Relaxed surfaces of CoFeSi (P-62m)

Miller indices refer to the conventional cell with roughly a = 6.0 Å, c = 3.4 Å. A slab's termination, or an adsorbate's site, needn't be the most stable one. Unless it was free, the lattice is the bulk crystal's, which may come from another functional.

A (11-21) slab (15 Co, 15 Fe and 15 Si atoms, net moment 51.7 μB), relaxed in r2SCAN with the first 15 atoms held:
45
Lattice="6.8112 0 0 -0.8976 6.7518 0 0 0 24.1503" pbc="T T F"
Si 2.508 2.863 10.407
Co 3.997 4.564 10.388
Si 5.914 1.567 11.519
Si 0.774 6.069 11.519
Fe 4.014 0.025 11.711
Fe -0.504 3.982 11.711
Co 3.997 2.586 12.085
Co 2.037 4.303 12.085
Fe 1.444 1.649 12.248
Si 4.18 4.772 12.631
Co 5.669 6.473 12.612
Si 3.344 1.226 13.744
Si 0.774 3.476 13.744
Fe 5.686 1.934 13.935
Fe 1.168 5.891 13.935
Si 4.316 2.33 7.078
Si 1.741 4.586 7.078
Fe 3.067 0.135 7.409
Fe -0.271 3.058 7.409
Co 5.533 0.495 7.679
Co -0.239 5.55 7.679
Fe 4.098 4.679 7.81
Si 0.9 1.028 7.918
Co 2.368 2.704 8.092
Si 5.92 4.183 9.366
Si 3.366 6.42 9.366
Fe 4.628 2.068 9.524
Fe 1.44 4.861 9.524
Co 2.294 0.682 9.816
Co 0.373 2.364 9.816
Fe 5.739 6.552 9.928
Co 5.652 4.46 14.371
Co 3.677 6.19 14.371
Fe 3.126 3.568 14.453
Si 5.875 6.707 14.753
Co 1.472 1.681 14.948
Fe 3.645 0.989 16.153
Si 4.959 3.085 16.161
Fe 0.5 3.744 16.153
Si 2.404 5.322 16.161
Co 6.125 1.179 16.44
Co 0.361 6.227 16.44
Fe 4.79 5.469 16.561
Co 2.795 3.191 16.825
Si 1.365 1.558 17.295

A (20-21) slab (18 Co, 18 Fe and 18 Si atoms, net moment 62 μB), relaxed in r2SCAN with the first 18 atoms held:
54
Lattice="5.9164 0 0 2.9582 8.4739 0 0 0 25.714" pbc="T T F"
Si 2.958 3.721 11.162
Fe 7.65 5.848 11.151
Fe 2.449 1.344 11.502
Si 5.916 1.344 11.502
Co 6.669 3.476 11.485
Co 3.71 7.686 11.52
Si 5.916 7.441 11.842
Fe 4.692 5.314 11.854
Co 4.412 2.688 12.523
Fe 4.692 0.062 13.192
Si 2.958 6.408 13.203
Fe 2.449 4.032 13.543
Si 5.916 4.032 13.543
Co 6.669 6.164 13.525
Co 0.752 1.9 13.56
Si 2.958 1.655 13.883
Fe 4.692 8.002 13.894
Co 4.412 5.376 14.563
Si 5.922 6.936 7.027
Si 2.825 4.541 7.151
Fe 1.765 0.472 7.251
Co 3.69 6.672 7.419
Fe 5.31 4.473 7.549
Si 5.898 2.056 7.583
Co 3.69 2.562 7.669
Fe 7.619 8.451 7.844
Co 7.327 5.78 8.331
Fe 1.664 3.174 9.004
Si 2.969 1.052 9.184
Co 0.726 0.786 9.415
Co 3.684 4.904 9.355
Si 2.916 7.082 9.479
Fe 5.378 7.121 9.472
Fe 4.755 2.62 9.822
Si 5.93 4.789 9.851
Co 4.415 0.002 10.506
Si 5.921 0.577 15.192
Fe 4.759 2.75 15.232
Si 5.823 6.822 15.532
Fe 2.424 6.72 15.593
Co 3.665 0.497 15.731
Co 6.645 4.661 15.693
Si 2.974 4.281 15.83
Fe 1.661 2.188 15.988
Co 4.39 8.149 16.804
Fe 4.575 5.437 17.179
Co 3.629 2.762 17.411
Fe 5.377 0.991 17.452
Si 5.784 3.433 17.505
Co 6.659 6.958 17.567
Fe 1.908 4.733 17.858
Si 2.944 6.92 18.025
Si 3.087 0.611 18.074
Co 1.457 2.099 18.348

A (21-31) slab (21 Co, 21 Fe and 21 Si atoms, net moment 72.7 μB), relaxed in r2SCAN with the first 22 atoms held:
63
Lattice="6.8112 0 0 0.7744 8.9419 0 0 0 25.6322" pbc="T T F"
Fe 6.307 5.012 11.134
Co 2.037 5.416 11.416
Co 5.669 7.648 11.387
Si 5.914 2.625 11.549
Co 3.997 3.753 11.844
Si 4.18 6.006 11.829
Si 1.672 0.445 12.109
Fe 4.014 1.179 12.118
Fe 1.444 2.886 12.235
Fe 1.168 7.414 12.813
Co 6.567 1.109 13.067
Co 3.709 7.818 13.096
Si 0.774 5.027 13.229
Co 5.669 6.155 13.523
Si 5.852 8.408 13.509
Si 3.344 2.847 13.789
Fe 5.686 3.581 13.798
Fe 3.116 5.288 13.915
Fe 2.066 0.874 14.493
Co 1.428 3.511 14.747
Co 4.607 1.279 14.776
Si 2.446 7.43 14.908
Si 4.12 2.064 6.985
Fe 6.315 2.832 7.466
Fe 3.928 4.382 7.597
Fe 2.992 0.13 7.955
Co 2.206 2.813 7.975
Si 3.318 6.749 8.02
Co 5.446 0.537 8.088
Si 0.837 1.067 8.244
Co 1.346 7.828 8.447
Si 6.017 4.766 8.714
Fe 1.499 5.295 8.736
Fe 5.668 7.124 8.862
Fe 4.616 2.617 9.482
Co 0.347 2.969 9.695
Co 4.029 5.314 9.714
Si 4.228 0.25 9.949
Co 2.262 1.374 10.126
Si 2.5 3.627 10.106
Si 0.766 6.948 10.409
Fe 3.093 7.706 10.402
Fe 6.622 0.481 10.478
Si 6.701 1.93 15.134
Co 7.343 8.564 15.248
Si 5.028 5.23 15.419
Fe 0.582 5.967 15.564
Fe 4.808 7.705 15.583
Fe 3.772 3.274 16.158
Co 6.348 3.744 16.54
Co 3.142 5.949 16.505
Si 3.382 0.971 16.742
Co 1.321 1.844 16.792
Si 1.712 4.089 16.965
Fe 2.24 8.342 17.102
Fe 5.728 1.136 17.187
Si 6.682 7.716 17.337
Fe 5.306 5.673 17.75
Co 4.526 8.034 17.91
Co 1.055 5.932 17.992
Si 5.035 3.095 18.252
Co 3.281 4.456 18.508
Si 3.058 6.643 18.811

A (10-11) slab (24 Co, 24 Fe and 24 Si atoms, net moment 83.7 μB), relaxed in r2SCAN:
72
Lattice="5.9164 0 0 0 12.2705 0 0 0 25.4132" pbc="T T F"
Co 4.359 0.511 7.448
Fe 4.592 2.931 7.602
Fe 1.659 9.164 7.58
Si 3.077 10.969 7.923
Si 0.051 4.881 8.032
Si 0.341 1.367 8.05
Co 3.789 5.314 8.189
Si 2.851 7.289 8.186
Co 0.845 11.466 8.151
Fe 5.387 7.169 8.608
Fe 2.508 0.971 8.676
Si 2.828 3.398 8.917
Si 5.767 9.556 8.916
Co 3.648 9.156 9.213
Co 0.718 3.127 9.31
Fe 1.72 5.465 9.628
Fe 4.733 11.617 9.609
Co 4.47 1.861 9.796
Co 1.409 8.027 9.836
Fe 4.688 4.487 10.234
Fe 1.749 10.644 10.186
Co 0.727 0.734 10.409
Co 3.688 6.848 10.4
Si 2.953 0.425 10.9
Si 5.89 6.567 10.908
Fe 2.491 2.768 11.285
Si 2.967 8.797 11.342
Fe 5.404 8.918 11.278
Si 0.016 2.665 11.39
Si 2.957 5.14 11.781
Si 0.015 11.282 11.77
Co 3.735 10.883 11.921
Co 0.763 4.755 11.952
Fe 4.688 0.981 12.477
Fe 1.707 7.126 12.473
Co 4.422 3.717 12.732
Co 1.464 9.843 12.681
Fe 1.729 0.309 12.937
Fe 4.666 6.434 12.94
Co 0.776 2.677 13.492
Co 3.721 8.805 13.462
Si 2.973 2.278 13.644
Si 5.915 8.42 13.632
Si 2.974 10.896 14.023
Fe 2.445 4.642 14.135
Si 0.009 4.763 14.072
Fe 5.45 10.792 14.128
Si 5.911 0.865 14.513
Si 2.932 6.993 14.506
Co 3.685 0.556 15.004
Co 0.73 6.712 15.013
Fe 4.707 2.917 15.227
Fe 1.73 9.073 15.179
Co 4.367 5.533 15.577
Co 1.512 11.7 15.617
Fe 1.775 1.943 15.804
Fe 4.678 8.095 15.785
Co 3.677 10.433 16.104
Co 0.69 4.404 16.2
Si 2.808 4.004 16.497
Si 5.786 10.163 16.496
Fe 5.467 0.319 16.737
Fe 2.429 6.391 16.805
Si 5.809 6.271 17.227
Co 0.831 8.246 17.224
Co 3.804 2.094 17.262
Si 3.01 8.679 17.381
Si 3.299 12.193 17.363
Si 0.119 2.591 17.49
Fe 4.617 4.396 17.834
Fe 1.634 10.629 17.811
Co 1.4 0.779 17.965
